Relaxed surfaces of AcTaO4 (I41/a)

Miller indices refer to the conventional cell with roughly a = 5.5 Å, c = 12.1 Å. A slab's termination, or an adsorbate's site, needn't be the most stable one. Unless it was free, the lattice is the bulk crystal's, which may come from another functional.

A (001) slab (4 Ac, 16 O and 4 Ta atoms), relaxed in r2SCAN:
24
Lattice="5.5223 0 0 0 5.5223 0 0 0 26.8484" pbc="T T F"
O 0.957 0.227 8.062
O 4.565 2.534 8.062
Ac 2.761 4.142 8.917
Ta 0 1.381 9.106
O 4.177 0.352 9.999
O 1.345 2.409 9.999
O 4.176 3.21 10.875
O 1.347 5.074 10.875
Ta 0 4.142 11.81
Ac 2.761 1.381 11.952
O 0.795 2.842 12.873
O 4.728 5.441 12.873
O 3.556 2.842 13.975
O 1.966 5.441 13.975
Ac 0 1.381 14.897
Ta 2.761 4.142 15.038
O 1.414 3.21 15.974
O 4.108 5.074 15.974
O 1.416 0.352 16.849
O 4.106 2.409 16.849
Ta 2.761 1.381 17.742
Ac 0 4.142 17.931
O 3.718 0.227 18.787
O 1.804 2.534 18.787

A (114) slab (10 Ac, 40 O and 10 Ta atoms), relaxed in r2SCAN:
60
Lattice="7.8098 0 0 3.9049 9.861 0 0 0 29.9942" pbc="T T F"
O 8.409 8.693 8.326
Ac 10.744 8.48 9.672
Ta 7.24 8.727 9.71
O 5.369 9.405 9.667
O 3.528 1.36 10.013
O 6.941 6.949 10.037
O 6.677 1.098 10.176
O 3.094 6.119 10.366
Ac 1.195 1.826 10.731
O 5.321 3.661 10.761
Ta 5.094 1.863 10.912
O 8.667 9.035 10.956
O 2.419 3.648 12.004
Ac 6.688 5.448 11.971
Ta 2.865 5.463 12.056
O 3.487 8.41 12.189
O 7.352 2.919 12.625
O 9.12 6.313 12.647
O 4.789 1.471 12.731
O 6.382 7.916 12.706
O 1.497 0.76 12.885
O 4.451 5.643 13.07
Ta 4.907 8.838 13.309
Ac 8.809 8.757 13.314
Ta 6.903 2.271 14.308
Ac 2.951 2.362 14.344
O 6.796 0.379 14.385
O 7.216 5.345 14.628
O 5.37 3.11 15.005
O 2.44 4.825 14.989
O 4.61 8.088 15.018
O 7.105 9.708 14.976
O 8.403 2.589 15.366
O 8.824 7.556 15.609
Ac 4.859 5.573 15.65
Ta 8.716 5.664 15.686
Ta 6.808 8.958 16.685
Ac 10.715 9.039 16.681
O 3.359 2.291 16.924
O 6.313 7.175 17.109
O 1.428 0.019 17.288
O 6.5 1.622 17.347
O 3.02 6.464 17.263
O 8.267 5.016 17.369
O 8.227 9.385 17.805
Ta 4.945 2.472 17.938
Ac 1.122 2.487 18.023
O 5.391 4.287 17.99
O 10.857 8.76 19.038
Ta 2.715 6.072 19.082
O 2.489 4.274 19.233
Ac 6.614 6.109 19.263
O 4.716 1.816 19.629
O 8.942 6.836 19.819
O 0.869 0.985 19.957
O 4.282 6.574 19.982
O 6.346 8.391 20.327
Ta 4.475 9.068 20.285
Ac 8.78 9.316 20.322
O 11.115 9.103 21.668
